Relaxed structures: Pt2GaSi

Films of Pt2GaSi with (001) faces were cut to different thicknesses. Each has the bulk's composition, and bare surfaces. Indices refer to the conventional cell of the ordered crystal (P21/m). The in-plane lattice was held at the bulk's, and all atoms relaxed.

Pt2GaSi (P21/m), relaxed in r2SCAN+SOC:
{"group": "P2_1/m", "cell": {"a": 5.521, "b": 3.594, "c": 6.228, "beta": 90.38}, "sites": [["Ga", "2e", 0.3183, 0.25, 0.4231], ["Pt", "2e", 0.0005, 0.75, 0.2837], ["Pt", "2e", 0.4948, 0.25, 0.8146], ["Si", "2e", 0.1879, 0.75, 0.9195]]}

The (001) surface of Pt2GaSi (P21/m), 6.2 Å film, relaxed in r2SCAN:
8
Lattice="5.5811 0 0 0 3.543 0 0 0 18.3056" pbc="T T F"
Ga 3.924 2.657 6.621
Pt 5.53 0.886 7.561
Pt 2.731 0.886 7.898
Si 1.171 2.657 8.581
Si 4.357 0.886 9.725
Pt 2.797 2.657 10.407
Pt 5.579 2.657 10.744
Ga 1.604 0.886 11.685

The (001) surface of Pt2GaSi (P21/m), 6.2 Å film, relaxed in PBEsol:
8
Lattice="5.5784 0 0 0 3.5139 0 0 0 18.3056" pbc="T T F"
Ga 3.909 2.635 6.617
Pt 5.519 0.878 7.55
Pt 2.72 0.878 7.917
Si 1.154 2.635 8.593
Si 4.371 0.878 9.712
Pt 2.805 2.635 10.389
Pt 0.006 2.635 10.755
Ga 1.616 0.878 11.688

The (001) surface of Pt2GaSi (P21/m), 12.5 Å film, relaxed in r2SCAN:
16
Lattice="5.5811 0 0 0 3.543 0 0 0 24.532" pbc="T T F"
Ga 3.849 2.657 6.632
Pt 5.505 0.886 7.474
Pt 2.696 0.886 7.932
Si 1.068 2.657 8.584
Si 4.433 0.886 9.643
Pt 2.777 2.657 10.301
Pt 5.536 2.657 10.871
Ga 1.7 0.886 11.806
Ga 3.801 2.657 12.726
Pt 5.547 0.886 13.661
Pt 2.724 0.886 14.231
Si 1.069 2.657 14.889
Si 4.433 0.886 15.948
Pt 2.805 2.657 16.6
Pt 5.577 2.657 17.058
Ga 1.653 0.886 17.9

The (001) surface of Pt2GaSi (P21/m), 12.5 Å film, relaxed in PBEsol:
16
Lattice="5.5784 0 0 0 3.5139 0 0 0 24.532" pbc="T T F"
Ga 3.84 2.635 6.65
Pt 5.497 0.878 7.48
Pt 2.682 0.878 7.961
Si 1.051 2.635 8.619
Si 4.445 0.878 9.657
Pt 2.79 2.635 10.296
Pt 5.544 2.635 10.909
Ga 1.714 0.878 11.806
Ga 3.784 2.635 12.726
Pt 5.533 0.878 13.623
Pt 2.708 0.878 14.236
Si 1.054 2.635 14.875
Si 4.447 0.878 15.913
Pt 2.817 2.635 16.57
Pt 0.001 2.635 17.052
Ga 1.659 0.878 17.882

The (001) surface of Pt2GaSi (P21/m), 18.7 Å film, relaxed in r2SCAN:
24
Lattice="5.5811 0 0 0 3.543 0 0 0 30.7584" pbc="T T F"
Ga 3.849 2.657 6.621
Pt 5.509 0.886 7.458
Pt 2.695 0.886 7.921
Si 1.06 2.657 8.578
Si 4.437 0.886 9.629
Pt 2.775 2.657 10.282
Pt 5.531 2.657 10.871
Ga 1.712 0.886 11.789
Ga 3.774 2.657 12.716
Pt 5.535 0.886 13.611
Pt 2.714 0.886 14.22
Si 1.006 2.657 14.883
Si 4.469 0.886 15.875
Pt 2.761 2.657 16.539
Pt 5.521 2.657 17.147
Ga 1.701 0.886 18.042
Ga 3.763 2.657 18.97
Pt 5.525 0.886 19.887
Pt 2.7 0.886 20.477
Si 1.038 2.657 21.13
Si 4.414 0.886 22.18
Pt 2.78 2.657 22.838
Pt 5.547 2.657 23.301
Ga 1.626 0.886 24.137

The (001) surface of Pt2GaSi (P21/m), 18.7 Å film, relaxed in PBEsol:
24
Lattice="5.5784 0 0 0 3.5139 0 0 0 30.7584" pbc="T T F"
Ga 3.839 2.635 6.654
Pt 5.496 0.878 7.482
Pt 2.677 0.878 7.964
Si 1.041 2.635 8.63
Si 4.443 0.878 9.661
Pt 2.786 2.635 10.291
Pt 5.539 2.635 10.924
Ga 1.723 0.878 11.806
Ga 3.76 2.635 12.731
Pt 5.522 0.878 13.599
Pt 2.7 0.878 14.236
Si 0.995 2.635 14.888
Si 4.477 0.878 15.871
Pt 2.772 2.635 16.522
Pt 5.529 2.635 17.16
Ga 1.713 0.878 18.028
Ga 3.749 2.635 18.953
Pt 5.512 0.878 19.835
Pt 2.686 0.878 20.468
Si 1.029 2.635 21.097
Si 4.431 0.878 22.129
Pt 2.795 2.635 22.794
Pt 5.555 2.635 23.276
Ga 1.633 0.878 24.105

The (001) surface of Pt2GaSi (P21/m), 18.7 Å film, relaxed in r2SCAN+SOC:
24
Lattice="5.5224 0 0 0 3.5941 0 0 0 30.7584" pbc="T T F"
Ga 3.807 2.696 6.692
Pt 5.448 0.899 7.495
Pt 2.665 0.899 7.96
Si 1.05 2.696 8.589
Si 4.394 0.899 9.672
Pt 2.748 2.696 10.313
Pt 5.483 2.696 10.881
Ga 1.697 0.899 11.795
Ga 3.735 2.696 12.745
Pt 5.469 0.899 13.624
Pt 2.683 0.899 14.225
Si 0.992 2.696 14.87
Si 4.425 0.899 15.888
Pt 2.735 2.696 16.533
Pt 5.471 2.696 17.135
Ga 1.683 0.899 18.014
Ga 3.72 2.696 18.964
Pt 5.457 0.899 19.877
Pt 2.669 0.899 20.446
Si 1.023 2.696 21.086
Si 4.367 0.899 22.169
Pt 2.752 2.696 22.798
Pt 5.491 2.696 23.263
Ga 1.61 0.899 24.066
